Relaxed structures: GaAs0.75Sb0.25/GaAs on GaAs(001)

Each layer is strained to the substrate's lattice, and an alloy is one quasirandom cell.

A superlattice of the two layers (As42Ga48Sb6), relaxed in r2SCAN:
96
Lattice="7.9917 0 0 0 7.9917 0 0 0 34.5488" pbc="T T T"
Ga 0.069 3.969 0.643
Ga 7.984 0.027 0.737
Ga 3.921 3.996 0.687
Ga 4.003 0.002 0.767
As 1.975 3.971 2.141
As 1.981 0.021 2.152
As 6.013 0.03 2.206
Sb 6.012 3.986 2.203
Ga 1.93 5.992 3.513
Ga 1.993 1.995 3.609
Ga 6.104 6.095 3.68
Ga 5.996 1.921 3.76
As 0.054 1.981 5.109
As 3.94 1.979 5.11
As 0.079 6.011 5.099
Sb 3.958 6.003 5.104
Ga 0.106 0 6.544
Ga 0.088 3.995 6.519
Ga 3.885 0.084 6.623
Ga 3.903 3.902 6.604
As 1.977 0.013 8.089
Sb 6.008 0.014 8.093
As 1.977 3.981 8.081
Sb 6.01 3.98 8.094
Ga 1.984 1.985 9.518
Ga 1.997 6.005 9.504
Ga 6.006 1.997 9.724
Ga 5.989 5.993 9.7
As 0.061 1.983 11.021
As 3.936 1.984 11.026
As 0.055 6.011 11.022
As 3.936 6.009 11.025
Ga 0.11 3.984 12.389
Ga 3.881 3.998 12.415
Ga 0.032 0.018 12.468
Ga 3.964 0 12.488
As 1.983 0.014 13.929
As 6.009 0.027 13.879
As 1.979 3.978 13.928
Sb 6.006 3.988 13.886
Ga 1.917 5.994 15.306
Ga 5.993 1.917 15.435
Ga 1.994 1.992 15.384
Ga 6.092 6.098 15.357
As 0.01 1.979 16.832
As 3.983 1.972 16.84
As 0.019 6.014 16.834
Sb 3.991 6.009 16.836
Ga 7.988 3.991 18.24
Ga 0.02 0.005 18.277
Ga 4.002 3.903 18.321
Ga 3.973 0.082 18.365
As 1.975 0.019 19.747
As 6.013 0.016 19.709
As 1.98 3.978 19.697
As 6.014 3.975 19.703
Ga 6.018 1.997 21.139
Ga 1.997 5.984 21.117
Ga 5.994 5.991 21.106
Ga 1.974 2.01 21.151
As 3.998 2.001 22.531
As 3.998 5.99 22.527
As 7.989 5.989 22.531
As 7.989 2.001 22.574
Ga 3.996 -0.001 23.944
Ga 3.997 3.995 23.948
Ga 7.989 4.004 23.962
Ga -0.001 7.982 23.958
As 2 3.998 25.365
As 5.99 3.998 25.366
As 2 7.988 25.365
As 5.99 7.988 25.366
Ga 1.998 1.998 26.777
Ga 5.993 2 26.775
Ga 1.999 5.993 26.78
Ga 5.991 5.991 26.778
As 3.997 2.001 28.191
As 7.989 2.001 28.191
As 3.997 5.99 28.189
As 7.99 5.99 28.19
Ga 0.002 3.996 29.612
Ga 3.994 3.998 29.608
Ga 4.003 7.988 29.593
Ga 7.985 7.991 29.597
As 2.001 4 31.032
As 5.991 4 31.025
As 2.002 7.988 30.987
As 5.99 7.987 31.02
Ga 2.011 1.973 32.412
Ga 5.986 1.996 32.428
Ga 1.998 6.02 32.427
Ga 5.993 5.995 32.449
As 0.011 1.974 33.806
As 3.989 1.98 33.854
As 0.01 6.015 33.855
As 3.985 6.014 33.859
